Relaxed surfaces of NiPd3Te4Se4 (P3m1)

Miller indices refer to the conventional cell with roughly a = 7.7 Å, c = 5.0 Å. A slab's termination, or an adsorbate's site, needn't be the most stable one. Unless it was free, the lattice is the bulk crystal's, which may come from another functional.

A (0001) slab (3 Ni, 9 Pd, 12 Se and 12 Te atoms), relaxed in r2SCAN+rVV10 with the first 12 atoms held:
36
Lattice="7.7272 0 0 -3.8636 6.6919 0 0 0 26.9497" pbc="T T F"
Te 3.864 2.231 12.122
Te 0 2.153 12.171
Te -1.999 5.615 12.171
Te 1.999 5.615 12.171
Ni 0 0 13.554
Pd 3.864 0.003 13.552
Pd 1.934 3.344 13.552
Pd 5.793 3.344 13.552
Se 1.835 1.059 14.778
Se 5.892 1.059 14.778
Se 0 4.461 14.828
Se 3.864 4.573 14.778
Te 3.864 2.231 7.13
Te 0 2.125 7.175
Te -2.024 5.63 7.175
Te 2.024 5.63 7.175
Ni 0 0 8.601
Pd -1.928 3.348 8.573
Pd 1.928 3.348 8.573
Pd 0 6.687 8.573
Se 1.847 1.067 9.81
Se 5.88 1.067 9.81
Se 0 4.461 9.845
Se 3.864 4.559 9.81
Te 3.864 2.231 17.13
Te 0 2.157 17.181
Te -1.996 5.614 17.181
Te 1.996 5.614 17.181
Ni 0 0 18.511
Pd 3.864 0.002 18.518
Pd 1.933 3.345 18.518
Pd 5.794 3.345 18.518
Se 1.832 1.058 19.723
Se 5.895 1.058 19.723
Se 3.864 4.576 19.723
Se 0 4.461 19.777
